Relaxed surfaces of CrScS3 (P6322)

Miller indices refer to the conventional cell with roughly a = 6.1 Å, c = 5.9 Å. A slab's termination, or an adsorbate's site, needn't be the most stable one. Unless it was free, the lattice is the bulk crystal's, which may come from another functional.

A (11-20) slab (8 Cr, 24 S and 8 Sc atoms), relaxed in r2SCAN:
40
Lattice="5.7649 0 0 0 10.729 0 0 0 26.5325" pbc="T T F"
S 0 0 7.446
S 0.069 3.775 7.694
S 5.696 6.954 7.694
Sc 1.161 1.696 8.663
Sc 4.604 9.033 8.663
Cr 1.331 5.358 8.786
Cr 4.434 5.371 8.786
S 2.878 3.673 9.438
S 2.887 7.056 9.438
S 2.883 0 9.808
S 0 5.365 10.658
S 5.749 1.671 10.843
S 0.016 9.058 10.843
Cr 4.298 0.007 11.746
Sc 4.211 3.534 11.67
Sc 1.554 7.195 11.67
Cr 1.467 10.722 11.746
S 2.853 1.668 12.726
S 2.912 9.061 12.726
S 2.882 5.364 12.849
S 0 0 13.684
S 5.735 3.696 13.806
S 0.03 7.033 13.806
Cr 1.416 5.358 14.786
Cr 4.349 5.371 14.787
Sc 1.328 1.83 14.863
Sc 4.437 8.899 14.863
S 2.866 3.694 15.689
S 2.898 7.036 15.689
S 2.882 0 15.874
S 0 5.365 16.724
S 5.76 1.692 17.095
S 0.005 9.037 17.095
Cr 4.214 0.006 17.747
Cr 1.552 10.723 17.747
Sc 4.043 3.668 17.87
Sc 1.722 7.061 17.869
S 2.951 1.589 18.839
S 2.814 9.14 18.839
S 2.883 5.365 19.086

A (10-11) slab (12 Cr, 36 S and 12 Sc atoms), relaxed in r2SCAN with the first 22 atoms held:
60
Lattice="8.462 0 0 3.9275 11.5292 0 0 0 26.6817" pbc="T T F"
S 2.365 5.516 11.377
S 8.56 11.281 11.377
S 7.302 1.837 12.119
S 5.034 7.601 12.119
Cr 4.909 1.931 12.359
Cr 2.642 7.695 12.359
S 2.517 2.025 12.599
S 8.712 7.79 12.599
Sc 0.678 0.267 13.014
Sc 6.873 6.031 13.014
S 5.186 4.11 13.341
S 11.381 9.875 13.341
Sc 2.642 4.367 13.668
Sc 8.837 10.132 13.668
S 8.56 4.402 14.083
S 6.293 10.167 14.083
Cr 6.873 2.703 14.323
Cr 4.606 8.468 14.323
S 5.186 1.004 14.562
S 2.919 6.769 14.562
S 8.56 1.296 15.304
S 6.293 7.061 15.304
S 4.636 9.715 7.507
S 3.375 0.193 8.211
S 9.436 5.936 8.181
S 4.864 6.14 8.4
Cr 0.975 0.173 8.522
S 7.072 0.6 8.463
Cr 7.159 6.226 8.626
Sc 9.216 10.462 9.147
S 1.332 2.551 9.2
Sc 2.943 4.634 9.174
S 7.512 8.345 9.314
Sc 4.863 8.505 9.538
Sc 7.29 2.621 9.817
S 4.668 2.859 10.112
S 10.793 8.596 10.123
Cr 2.957 1.127 10.329
Cr 9.137 6.894 10.369
S 7.412 5.169 10.612
S 5.183 10.944 10.666
S 9.014 9.118 16.012
S 2.812 3.351 16.074
Cr 8.834 3.439 16.325
Cr 6.605 9.225 16.343
S 6.427 3.527 16.575
S 4.211 9.363 16.553
Sc 4.688 1.565 16.877
Sc 10.885 7.558 17.141
S 9.035 5.622 17.357
Sc 0.271 0.244 17.521
Sc 6.396 6.026 17.515
S 6.83 11.37 17.496
Cr 2.266 4.305 18.052
S 6.269 0.24 18.195
Cr 8.705 9.862 18.158
S 3.99 5.8 18.3
S 9.254 2.553 18.508
S 6.921 8.244 18.465
S 10.231 8.571 19.182

A (10-10) slab (4 Cr, 12 S and 4 Sc atoms), relaxed in r2SCAN:
20
Lattice="5.7649 0 0 0 6.1944 0 0 0 23.8409" pbc="T T F"
S 2.958 2.081 7.508
S 5.69 4.113 7.508
Sc 4.324 0 7.814
Cr 1.441 3.097 9.096
Cr 4.324 3.097 9.18
S 0.06 1.19 9.27
S 2.822 5.004 9.27
S 2.861 2.127 10.861
S 0.022 4.068 10.861
Sc 1.441 0 11.152
Sc 4.324 3.097 12.688
S 5.743 0.971 12.98
S 2.904 5.224 12.98
S 2.943 1.907 14.571
S 5.705 4.287 14.571
Cr 1.441 0 14.66
Cr 4.324 0 14.744
Sc 1.441 3.097 16.027
S 0.075 1.016 16.333
S 2.807 5.178 16.333

A (21-30) slab (12 Cr, 36 S and 12 Sc atoms), relaxed in r2SCAN:
60
Lattice="5.7649 0 0 0 16.3889 0 0 0 27.5608" pbc="T T F"
S 5.576 13.14 7.522
S 5.738 9.969 8.117
S 5.719 6.254 8.512
Sc 4.306 15.115 8.501
S 3.036 0.811 8.767
Cr 1.223 11.706 8.893
Cr 4.361 11.728 8.909
S 2.763 13.446 9.346
S 0.055 2.639 9.43
Sc 1.131 8.084 9.439
S 2.801 10.201 9.83
Sc 4.643 4.76 10.061
S 0.166 15.781 10.121
Cr 1.568 1.268 10.628
Cr 4.416 1.248 10.686
S 5.697 12.122 10.739
S 2.864 6.663 10.863
S 2.959 3.069 11.264
Sc 1.515 14.163 11.537
S 5.713 8.499 11.57
S 2.983 16.139 11.991
Sc 4.187 10.484 12.08
S 0.012 5.204 12.222
S 0.094 1.551 12.599
Cr 1.437 7.017 12.762
Cr 4.278 7.02 12.762
S 2.859 12.497 12.894
Sc 1.543 3.431 13.429
S 2.824 8.847 13.432
S 5.748 14.336 13.539
S 2.866 5.564 14.022
Sc 4.426 0.081 14.131
S 5.706 11.053 14.129
S 5.742 7.404 14.667
Cr 1.395 12.88 14.799
Cr 4.32 12.883 14.799
S 2.977 1.961 14.962
S 2.894 14.697 15.339
Sc 1.304 9.417 15.48
S 0.101 3.761 15.569
Sc 4.398 5.737 16.024
S 2.83 11.401 15.991
S 0.076 0.442 16.296
S 5.746 13.238 16.697
S 2.814 7.779 16.822
Cr 4.45 2.244 16.932
Cr 1.533 2.264 16.874
S 3.048 4.119 17.439
Sc 1.76 15.141 17.5
S 5.684 9.7 17.731
S 2.937 0.873 18.13
Sc 4.014 11.816 18.121
S 5.646 6.455 18.214
Cr 1.479 8.173 18.651
Cr 4.106 8.194 18.667
S 0.153 2.7 18.793
S 2.837 13.647 19.049
Sc 1.423 4.785 19.06
S 2.856 9.932 19.444
S 2.694 6.761 20.038

A (10-12) slab (10 Cr, 30 S and 10 Sc atoms, net moment 1.3 μB), relaxed in r2SCAN with the first 18 atoms held:
50
Lattice="6.1944 0 0 0 12.1798 0 0 0 27.2291" pbc="T T F"
Cr 0 3.411 11.682
Cr 3.097 9.501 11.682
S 0.963 5.563 12.162
S 2.134 11.653 12.162
Sc 3.097 1.836 12.528
S 4.268 4.093 12.951
S 5.024 10.183 12.951
Sc 3.097 6.35 13.375
S 0.963 2.623 13.741
S 2.134 8.713 13.741
Cr 0 4.775 14.221
Cr 3.097 10.865 14.221
S 4.061 0.837 14.701
S 5.231 6.927 14.701
Sc 0 9.29 15.067
S 1.927 5.457 15.491
S 1.17 11.547 15.491
Sc 0 1.625 15.914
S 4.11 1.833 7.7
S 4.919 7.271 7.9
S 1.973 6.061 8.409
Sc 3.316 4.02 8.617
S 0.851 12.062 8.614
Cr 6.095 1.995 9.081
Cr 3.181 7.914 9.157
Sc 3.076 0.415 9.473
S 5.459 4.251 9.633
S 4.067 10.26 9.581
Sc 0.024 6.697 9.848
S 1.963 2.682 10.322
S 1.233 8.868 10.302
Sc 6.186 10.997 10.755
S 5.11 1.183 11.174
S 4.047 7.337 11.203
S 5.243 3.992 16.309
S 4.082 10.091 16.253
Cr 3.126 0.03 16.737
Cr 0.019 6.142 16.77
S 2.142 2.183 17.203
S 0.879 8.388 17.362
Sc 2.97 4.552 17.796
S 4.149 6.829 17.847
S 5.09 0.684 17.975
Sc 3.155 9.229 18.417
S 0.886 5.504 18.879
S 2.257 11.542 18.88
Cr 3.292 1.438 18.988
Cr 5.871 7.498 19.116
S 3.627 3.349 19.909
S 4.71 8.96 20.271
